Relaxed surfaces of Pt7O6Al3 (R-3m)

Miller indices refer to the conventional cell with roughly a = 2.8 Å, c = 84.4 Å. A slab's termination, or an adsorbate's site, needn't be the most stable one. Unless it was free, the lattice is the bulk crystal's, which may come from another functional.

A (0001) slab (3 Al, 6 O and 7 Pt atoms), relaxed in r2SCAN with the first 10 atoms held:
16
Lattice="2.7774 0 0 -1.3887 2.4053 0 0 0 40.1127" pbc="T T F"
O 1.389 0.802 13.123
Al 0 0 14.095
O 0 1.604 15.067
Pt 0 1.604 17.12
O 0 1.604 19.135
Al 1.389 0.802 20.152
O 0 0 21.08
Pt 0 0 23.27
Pt 0 0 25.805
Pt 1.389 0.802 28.136
O 0 0 7.133
Al 0 1.604 7.889
O 1.389 0.802 9.087
Pt 1.389 0.802 11.027
Pt 0 1.604 30.446
Pt 0 1.604 33.02

A (0001) slab (3 Al, 6 O and 7 Pt atoms), relaxed in r2SCAN with the first 12 atoms held:
16
Lattice="2.7774 0 0 -1.3887 2.4053 0 0 0 39.9709" pbc="T T F"
Pt 1.389 0.802 11.976
O 1.389 0.802 14.166
Al 0 0 15.094
O 0 1.604 16.112
Pt 0 1.604 18.127
O 0 1.604 20.179
Al 1.389 0.802 21.151
O 0 0 22.123
Pt 0 0 24.176
O 0 0 26.191
Al 0 1.604 27.209
O 1.389 0.802 28.136
Pt 0 0 7.074
Pt 1.389 0.802 9.451
Pt 1.389 0.802 30.273
Pt 1.389 0.802 32.79

A (10-14) slab (15 Al, 30 O and 35 Pt atoms), relaxed in r2SCAN:
80
Lattice="2.7774 0 0 0 28.2652 0 0 0 26.9735" pbc="T T F"
O 0 6.458 7.186
Pt 0 4.36 7.717
Al 1.389 7.338 7.871
O 0 12.689 7.963
Pt 0 1.842 8.149
Pt 0 10.664 8.268
O 0 8.607 8.398
Al 1.389 13.57 8.661
O 0 18.871 8.755
Pt 1.389 27.874 8.812
Pt 0 16.871 9.066
O 0 14.789 9.218
Al 1.389 19.773 9.472
O 1.389 6.87 9.647
Pt 0 25.738 9.783
Pt 1.389 4.747 10.026
O 0 20.958 10.02
Pt 0 23.22 10.012
Al 0 7.938 10.24
Pt 1.389 2.255 10.395
O 1.389 13.028 10.43
Pt 1.389 11.007 10.696
O 1.389 9.02 10.922
Al 0 14.118 11.035
O 1.389 19.172 11.225
Pt 0 28.237 11.19
Pt 1.389 17.174 11.498
O 1.389 15.158 11.735
Al 0 20.295 11.838
O 0 7.24 12.002
Pt 1.389 25.955 12.087
Pt 0 5.104 12.311
Pt 1.389 23.445 12.35
O 1.389 21.29 12.541
Pt 0 2.595 12.635
Al 1.389 8.25 12.689
O 0 13.356 12.799
Pt 0 11.329 13.086
O 0 9.333 13.372
Pt 1.389 0.273 13.487
Al 1.389 14.406 13.487
O 0 19.478 13.602
Pt 0 17.482 13.887
O 0 15.455 14.174
Al 1.389 20.561 14.284
Pt 0 26.216 14.339
O 1.389 7.521 14.433
Pt 1.389 5.366 14.624
Pt 0 23.707 14.662
Pt 1.389 2.856 14.886
O 0 21.571 14.971
Al 0 8.516 15.136
O 1.389 13.653 15.239
Pt 1.389 11.637 15.475
O 1.389 9.639 15.749
Pt 0 0.574 15.784
Al 0 14.693 15.939
O 1.389 19.791 16.051
Pt 1.389 17.804 16.277
O 1.389 15.783 16.544
Pt 1.389 26.556 16.578
Al 0 20.873 16.733
Pt 1.389 24.064 16.947
Pt 0 5.591 16.961
O 0 7.853 16.954
Pt 0 3.073 17.191
O 1.389 21.941 17.327
Al 1.389 9.038 17.502
O 0 14.022 17.755
Pt 0 11.94 17.908
Pt 1.389 0.937 18.162
O 0 9.94 18.218
Al 1.389 15.241 18.312
O 0 20.204 18.575
Pt 0 18.147 18.705
Pt 0 26.969 18.825
O 0 16.122 19.01
Al 1.389 21.473 19.102
Pt 0 24.451 19.256
O 0 22.353 19.787

A (10-17) slab (15 Al, 30 O and 35 Pt atoms), relaxed in r2SCAN with the first 33 atoms held:
80
Lattice="2.7774 0 0 -1.3887 28.638 0 0 0 27.5636" pbc="T T F"
O 1.389 6.762 11.398
Pt 1.389 4.615 11.827
O 1.389 12.973 11.792
Al 0 7.829 12.003
Pt 1.389 10.96 12.194
O 1.389 19.182 12.186
Pt 1.389 2.129 12.324
Al 0 14.083 12.388
Pt 1.389 26.037 12.452
O 1.389 8.984 12.589
Pt 1.389 17.206 12.581
Al 0 20.337 12.773
Pt 1.389 23.552 12.948
O 1.389 15.194 12.984
O 1.389 21.404 13.378
Pt 0 0 13.567
O 0 7.234 13.757
Pt 0 5.086 14.186
O 0 13.444 14.151
Al 1.389 8.301 14.361
O 0 19.654 14.545
Pt 0 11.432 14.553
Pt 0 2.601 14.683
Al 1.389 14.555 14.747
Pt 0 26.509 14.81
O 0 9.456 14.948
Pt 0 17.678 14.94
Al 1.389 20.809 15.132
O 0 15.665 15.342
Pt 0 24.023 15.307
O 0 21.876 15.736
Pt 1.389 0.471 15.926
O 1.389 7.705 16.115
Pt 1.389 3.353 7.398
Pt 1.389 0.893 7.985
Pt 1.389 27.473 8.913
O 0 6.29 8.956
O 0 12.503 9.364
Pt 0 4.195 9.523
Al 1.389 7.197 9.622
O 0 18.709 9.749
Pt 0 10.5 9.81
Al 1.389 13.43 10.01
Pt 0 1.707 10.136
O 0 8.466 10.096
Pt 0 16.731 10.194
Pt 0 25.546 10.197
Al 1.389 19.657 10.406
O 0 14.672 10.504
Pt 0 23.072 10.655
O 0 20.87 10.882
Pt 0 28.154 11.25
Pt 1.389 5.531 16.459
O 1.389 13.956 16.545
Al 0 8.753 16.807
Pt 1.389 11.94 16.887
O 1.389 20.166 16.945
Pt 1.389 3.054 16.974
Pt 1.389 26.954 17.019
O 1.389 9.981 17.247
Al 0 15.049 17.16
Pt 1.389 18.191 17.292
Al 0 21.3 17.54
Pt 1.389 24.5 17.558
O 1.389 16.193 17.675
O 1.389 22.407 18.061
Pt 0 1.069 18.257
O 0 8.349 18.607
O 0 14.529 19.013
Al 1.389 9.482 19.058
Pt 0 27.554 19.207
Pt 0 12.437 19.275
O 0 20.762 19.43
Al 1.389 15.778 19.479
O 0 10.502 19.718
Pt 0 18.713 19.684
Pt 0 25.062 19.823
Al 1.389 22.065 19.864
O 0 16.713 20.112
O 0 22.998 20.48

A (1 0 -1 10) slab (15 Al, 30 O and 35 Pt atoms), relaxed in r2SCAN:
80
Lattice="2.7774 0 0 0 29.2048 0 0 0 27.6854" pbc="T T F"
Pt 0 2.205 7.484
Pt 0 29.023 8.293
O 1.389 17.592 8.484
O 1.389 11.442 8.631
O 1.389 5.252 8.744
Pt 1.389 15.716 9.128
Al 0 18.656 9.063
Al 0 12.407 9.212
Al 0 6.203 9.333
Pt 1.389 9.504 9.256
Pt 1.389 27.039 9.349
O 1.389 19.82 9.424
Pt 1.389 3.225 9.526
O 1.389 13.675 9.6
O 1.389 7.506 9.705
Pt 1.389 0.814 10.388
Pt 0 25.21 10.76
O 0 18.302 10.916
O 0 12.107 11.041
O 0 5.943 11.15
Al 1.389 19.561 11.243
Pt 0 22.784 11.403
Al 1.389 13.278 11.48
Pt 0 16.385 11.471
Al 1.389 7.075 11.626
Pt 0 10.157 11.616
Pt 0 27.895 11.615
Pt 0 3.899 11.771
O 0 20.66 11.841
O 0 14.412 12.007
O 0 8.23 12.146
Pt 0 1.487 12.527
Pt 1.389 25.801 12.98
O 1.389 19.004 13.175
O 1.389 12.786 13.336
O 1.389 6.605 13.456
Al 0 20.174 13.661
Pt 1.389 23.364 13.675
Al 0 13.942 13.843
Pt 1.389 17.069 13.758
Pt 1.389 28.544 13.843
Pt 1.389 10.815 13.927
Pt 1.389 4.52 14.011
Al 0 7.71 14.025
O 1.389 21.279 14.229
O 1.389 15.098 14.349
O 1.389 8.88 14.51
Pt 1.389 2.083 14.706
Pt 0 26.397 15.159
O 0 19.654 15.54
O 0 13.472 15.678
O 0 7.224 15.845
Pt 0 23.985 15.915
Pt 0 17.727 16.069
Al 1.389 20.809 16.059
Pt 0 29.194 16.071
Pt 0 11.499 16.214
Al 1.389 14.606 16.205
Pt 0 5.1 16.282
Al 1.389 8.323 16.442
O 0 21.941 16.535
O 0 15.777 16.644
O 0 9.582 16.769
Pt 0 2.674 16.926
Pt 1.389 27.07 17.297
O 1.389 20.378 17.981
O 1.389 14.209 18.086
Pt 1.389 24.659 18.159
Pt 1.389 0.845 18.336
O 1.389 8.064 18.262
Pt 1.389 18.38 18.429
Al 0 21.681 18.352
Al 0 15.477 18.473
Al 0 9.228 18.622
Pt 1.389 12.168 18.557
O 1.389 22.632 18.941
O 1.389 16.442 19.055
O 1.389 10.292 19.201
Pt 0 28.066 19.393
Pt 0 25.679 20.201
